Relaxed structures: F-43m BAs(110) on I-42d AgInSe2(110)

6 cells of BAs(110) on 2 of AgInSe2(110), with [1-1-1] along [1-10]; the film is strained by +4.7% and +0.6% in the plane and −0.4% along its normal. The learned potential PET-MAD placed the film on the substrate, for up to three pairs of terminations. DFT then relaxed up to 6 Å on each side of the interface, with the rest of the substrate held and the rest of the film rigid, and the same atoms of each slab alone.

The interface (22 Ag, 84 As, 84 B, 22 In and 44 Se atoms), relaxed in r2SCAN+rVV10:
256
Lattice="5.1362 6.9808 0 -9.4878 6.9808 0 0 0 60.48" pbc="T T F"
Se -4.614 6.185 7.272
Se 2.698 6.185 7.272
Se 0.02 2.693 7.821
Se -2.156 9.674 7.821
Ag -4.986 3.939 8.446
Ag 2.326 3.939 8.446
In -2.646 7.216 8.402
In 4.666 7.216 8.402
Ag -5.486 6.789 9.65
Ag 1.826 6.789 9.65
Se -8.168 6.192 9.945
Se -0.856 6.192 9.945
In -1.106 3.61 9.953
Se -5.657 9.51 10.028
Se 1.655 9.51 10.028
In -3.282 10.591 9.953
Se 0.095 2.654 12.075
Se -4.672 6.073 12.09
Se 2.64 6.073 12.09
Ag -2.193 6.985 12.1
Ag 5.119 6.985 12.1
Se -2.081 9.635 12.075
In -6.928 10.443 12.097
In 0.384 10.443 12.097
Se -5.747 9.58 14.238
Se 1.565 9.58 14.238
Ag -1.088 3.49 14.261
Se -8.288 6.127 14.284
Se -0.976 6.127 14.284
In -5.832 6.981 14.261
In 1.48 6.981 14.261
Ag -3.264 10.471 14.261
In 0 0 16.427
Ag -4.744 3.49 16.427
Ag 2.568 3.49 16.427
Se -4.632 6.127 16.404
Se 2.68 6.127 16.404
In -2.176 6.981 16.427
Se 0.084 2.599 16.45
Se -2.091 9.58 16.45
Se -3.544 2.636 18.617
In -1.088 3.49 18.594
Se -1.003 6.09 18.571
Ag -5.832 6.981 18.594
Ag 1.48 6.981 18.594
Se -5.72 9.617 18.617
In -3.264 10.471 18.594
Se -3.179 13.07 18.571
Se 0.112 2.636 20.738
Se -2.064 9.617 20.738
Ag 0 0 20.761
In -4.744 3.49 20.761
In 2.568 3.49 20.761
Se -4.659 6.09 20.784
Se 2.653 6.09 20.784
Ag -2.176 6.981 20.761
Ag -1.088 3.49 22.927
In -5.832 6.981 22.927
In 1.48 6.981 22.927
Se -5.747 9.58 22.905
Se 1.565 9.58 22.905
Ag -3.264 10.471 22.927
Se -8.288 6.127 22.95
Se -0.976 6.127 22.95
Se -4.498 5.992 24.934
In -2.154 7.142 24.997
Ag 0.137 10.346 24.983
Se 2.613 6.102 25.112
In 5.045 6.993 25.062
Se 0.116 2.63 25.208
Se -2.328 9.674 25.24
Ag -6.825 10.447 25.17
Se -3.079 12.898 27.002
In -1.28 3.753 27.133
Se -1.036 6.319 27.149
Se 1.575 9.567 27.11
Ag -5.501 6.421 27.228
Se -5.769 9.274 27.294
Ag 1.648 6.926 27.553
In -3.383 10.359 27.61
Ag -3.101 6.751 28.902
In 2.356 3.488 29.157
Se 3.31 5.859 29.333
Se -1.711 9.136 29.307
Ag -8.621 6.568 29.507
Se -0.244 3.794 29.588
In 1.164 9.328 29.686
Se -5.983 6.396 29.754
As -2.616 5.668 31.146
As -4.107 10.397 31.146
As -1.197 1.158 31.236
B -0.572 5.208 31.162
As 0.732 6.955 31.167
B -2.085 9.899 31.183
B -3.86 3.983 31.311
B 2.739 6.41 31.268
As -5.843 4.58 31.369
As -7.289 9.141 31.385
B -8.707 7.602 31.467
B -5.314 8.786 31.64
B -1.479 2.329 32.943
As -0.2 4.03 32.895
As 3.082 5.159 32.891
As -8.267 6.272 32.936
B -2.895 6.854 32.876
B 0.359 8.054 32.912
As -1.65 8.634 32.851
B -4.42 11.534 32.911
As -3.515 2.821 32.965
B 1.803 3.469 32.959
B -6.238 5.754 32.997
As -4.894 7.397 32.986
As -1.126 1.096 34.591
B -3.856 4.006 34.624
As -5.876 4.546 34.632
B -0.55 5.178 34.602
As -2.556 5.731 34.596
B 2.729 6.337 34.585
As 0.713 6.9 34.598
B -8.614 7.499 34.613
B -5.296 8.664 34.621
As -7.322 9.224 34.606
B -2.02 9.797 34.574
As -4.029 10.385 34.594
B -1.481 2.255 36.281
As -3.496 2.823 36.281
B 1.812 3.419 36.281
As -0.203 3.987 36.281
As 3.09 5.15 36.281
B -6.225 5.745 36.281
As -8.24 6.314 36.281
B -2.932 6.909 36.281
As -4.947 7.477 36.281
B 0.362 8.072 36.281
As -1.654 8.641 36.281
B -4.382 11.563 36.281
As -1.125 1.078 37.964
B -3.853 4 37.964
As -5.868 4.569 37.964
B -0.56 5.164 37.964
As -2.575 5.732 37.964
B 2.734 6.327 37.964
As 0.718 6.895 37.964
B -8.597 7.491 37.964
B -5.303 8.654 37.964
As -7.319 9.222 37.964
B -2.01 9.818 37.964
As -4.026 10.386 37.964
B -1.481 2.255 39.647
As -3.496 2.823 39.646
B 1.812 3.419 39.647
As -0.203 3.987 39.646
As 3.09 5.15 39.646
B -6.225 5.745 39.647
As -8.24 6.314 39.646
B -2.932 6.909 39.647
As -4.947 7.477 39.646
B 0.362 8.072 39.647
As -1.654 8.641 39.646
B -4.382 11.563 39.647
As -1.125 1.078 41.329
B -3.853 4 41.33
As -5.868 4.569 41.329
B -0.56 5.164 41.33
As -2.575 5.732 41.329
B 2.734 6.327 41.33
As 0.718 6.895 41.329
B -8.597 7.491 41.33
B -5.303 8.654 41.33
As -7.319 9.222 41.329
B -2.01 9.818 41.33
As -4.026 10.386 41.329
B -1.481 2.255 43.012
As -3.496 2.823 43.012
B 1.812 3.419 43.012
As -0.203 3.987 43.012
As 3.09 5.15 43.012
B -6.225 5.745 43.012
As -8.24 6.314 43.012
B -2.932 6.909 43.012
As -4.947 7.477 43.012
B 0.362 8.072 43.012
As -1.654 8.641 43.012
B -4.382 11.563 43.012
As -1.125 1.078 44.694
B -3.853 4 44.695
As -5.868 4.569 44.694
B -0.56 5.164 44.695
As -2.575 5.732 44.694
B 2.734 6.327 44.695
As 0.718 6.895 44.694
B -8.597 7.491 44.695
B -5.303 8.654 44.695
As -7.319 9.222 44.694
B -2.01 9.818 44.695
As -4.026 10.386 44.694
B -1.481 2.255 46.378
As -3.496 2.823 46.377
B 1.812 3.419 46.378
As -0.203 3.987 46.377
As 3.09 5.15 46.377
B -6.225 5.745 46.378
As -8.24 6.314 46.377
B -2.932 6.909 46.378
As -4.947 7.477 46.377
B 0.362 8.072 46.378
As -1.654 8.641 46.377
B -4.382 11.563 46.378
As -1.125 1.078 48.06
B -3.853 4 48.06
As -5.868 4.569 48.06
B -0.56 5.164 48.06
As -2.575 5.732 48.06
B 2.734 6.327 48.06
As 0.718 6.895 48.06
B -8.597 7.491 48.06
B -5.303 8.654 48.06
As -7.319 9.222 48.06
B -2.01 9.818 48.06
As -4.026 10.386 48.06
B -1.483 2.263 49.733
As -3.501 2.83 49.74
B 1.81 3.427 49.733
As -0.208 3.993 49.74
As 3.085 5.157 49.74
B -6.227 5.753 49.733
As -8.245 6.32 49.74
B -2.934 6.917 49.733
As -4.952 7.483 49.74
B 0.36 8.08 49.733
As -1.659 8.647 49.74
B -4.384 11.571 49.733
As -1.12 1.037 51.428
B -3.852 4.003 51.431
As -5.864 4.527 51.428
B -0.559 5.166 51.431
As -2.57 5.691 51.428
B 2.735 6.329 51.431
As 0.723 6.854 51.428
B -8.596 7.493 51.431
B -5.303 8.656 51.431
As -7.314 9.181 51.428
B -2.009 9.82 51.431
As -4.021 10.344 51.428
B -1.583 2.497 52.708
B 1.71 3.661 52.708
B -6.327 5.988 52.708
B -3.034 7.151 52.708
B 0.259 8.315 52.708
B -4.484 11.805 52.708
As -3.541 2.855 53.204
As -0.248 4.018 53.204
As 3.045 5.182 53.204
As -8.285 6.345 53.204
As -4.992 7.509 53.204
As -1.699 8.672 53.204

The strained slab of F-43m BAs(110) alone (84 As and 84 B atoms), relaxed in r2SCAN+rVV10:
168
Lattice="5.1362 6.9808 0 -9.4878 6.9808 0 0 0 35.84" pbc="T T F"
As -1.195 1.116 6.879
As -5.939 4.607 6.879
As -2.646 5.77 6.879
As 0.648 6.933 6.879
As -7.389 9.261 6.879
As -4.096 10.424 6.879
B -3.982 4.251 7.4
B -0.689 5.415 7.399
B 2.605 6.578 7.398
B -8.726 7.742 7.399
B -5.432 8.905 7.399
B -2.139 10.068 7.399
B -1.504 2.251 8.668
As -3.514 2.78 8.671
B 1.789 3.415 8.668
As -0.221 3.944 8.671
As 3.072 5.107 8.67
B -6.248 5.741 8.668
As -8.258 6.27 8.67
B -2.955 6.905 8.668
As -4.965 7.434 8.671
B 0.339 8.068 8.668
As -1.671 8.597 8.67
B -4.406 11.559 8.668
As -1.147 1.08 10.346
As -5.891 4.57 10.346
As -2.598 5.733 10.346
As 0.696 6.897 10.346
As -7.342 9.224 10.346
As -4.048 10.387 10.346
B -3.88 4.008 10.359
B -0.586 5.172 10.359
B 2.707 6.335 10.359
B -8.623 7.499 10.359
B -5.33 8.662 10.359
B -2.037 9.825 10.359
B -1.503 2.254 12.031
As -3.518 2.822 12.03
B 1.791 3.417 12.031
As -0.225 3.985 12.03
As 3.069 5.149 12.03
B -6.247 5.744 12.031
As -8.262 6.312 12.03
B -2.953 6.908 12.031
As -4.969 7.476 12.03
B 0.34 8.071 12.031
As -1.675 8.639 12.03
B -4.404 11.562 12.031
As -1.146 1.077 13.713
B -3.875 3.999 13.713
As -5.89 4.567 13.713
B -0.581 5.162 13.713
As -2.597 5.731 13.713
B 2.712 6.326 13.713
As 0.697 6.894 13.713
B -8.618 7.489 13.713
B -5.325 8.653 13.713
As -7.341 9.221 13.713
B -2.032 9.816 13.713
As -4.047 10.384 13.713
B -1.503 2.254 15.396
As -3.518 2.822 15.396
B 1.791 3.417 15.396
As -0.225 3.985 15.396
As 3.069 5.149 15.396
B -6.247 5.744 15.396
As -8.262 6.312 15.396
B -2.953 6.908 15.396
As -4.969 7.476 15.396
B 0.34 8.071 15.396
As -1.675 8.639 15.396
B -4.404 11.562 15.396
As -1.146 1.077 17.078
B -3.875 3.999 17.079
As -5.89 4.567 17.078
B -0.581 5.162 17.079
As -2.597 5.731 17.078
B 2.712 6.326 17.079
As 0.697 6.894 17.078
B -8.618 7.489 17.079
B -5.325 8.653 17.079
As -7.341 9.221 17.078
B -2.032 9.816 17.079
As -4.047 10.384 17.078
B -1.503 2.254 18.762
As -3.518 2.822 18.761
B 1.791 3.417 18.762
As -0.225 3.985 18.761
As 3.069 5.149 18.761
B -6.247 5.744 18.762
As -8.262 6.312 18.761
B -2.953 6.908 18.762
As -4.969 7.476 18.761
B 0.34 8.071 18.762
As -1.675 8.639 18.761
B -4.404 11.562 18.762
As -1.146 1.077 20.444
B -3.875 3.999 20.444
As -5.89 4.567 20.444
B -0.581 5.162 20.444
As -2.597 5.731 20.444
B 2.712 6.326 20.444
As 0.697 6.894 20.444
B -8.618 7.489 20.444
B -5.325 8.653 20.444
As -7.341 9.221 20.444
B -2.032 9.816 20.444
As -4.047 10.384 20.444
B -1.503 2.254 22.127
As -3.518 2.822 22.127
B 1.791 3.417 22.127
As -0.225 3.985 22.127
As 3.069 5.149 22.127
B -6.247 5.744 22.127
As -8.262 6.312 22.127
B -2.953 6.908 22.127
As -4.969 7.476 22.127
B 0.34 8.071 22.127
As -1.675 8.639 22.127
B -4.404 11.562 22.127
As -1.146 1.077 23.809
B -3.875 3.999 23.81
As -5.89 4.567 23.809
B -0.581 5.162 23.81
As -2.597 5.731 23.809
B 2.712 6.326 23.81
As 0.697 6.894 23.809
B -8.618 7.489 23.81
B -5.325 8.653 23.81
As -7.341 9.221 23.809
B -2.032 9.816 23.81
As -4.047 10.384 23.809
B -1.505 2.262 25.482
As -3.523 2.828 25.49
B 1.788 3.425 25.482
As -0.23 3.992 25.49
As 3.064 5.155 25.49
B -6.249 5.752 25.482
As -8.267 6.319 25.49
B -2.955 6.916 25.482
As -4.974 7.482 25.49
B 0.338 8.079 25.482
As -1.68 8.646 25.49
B -4.406 11.569 25.482
As -1.141 1.035 27.177
B -3.874 4.001 27.18
As -5.885 4.526 27.177
B -0.581 5.165 27.18
As -2.592 5.689 27.177
B 2.713 6.328 27.18
As 0.701 6.853 27.177
B -8.618 7.492 27.18
B -5.324 8.655 27.18
As -7.336 9.18 27.177
B -2.031 9.819 27.18
As -4.043 10.343 27.177
B -1.605 2.496 28.457
B 1.688 3.659 28.457
B -6.349 5.986 28.457
B -3.056 7.15 28.457
B 0.238 8.313 28.457
B -4.506 11.804 28.457
As -3.563 2.854 28.953
As -0.27 4.017 28.953
As 3.024 5.181 28.953
As -8.307 6.344 28.953
As -5.014 7.508 28.953
As -1.72 8.671 28.953
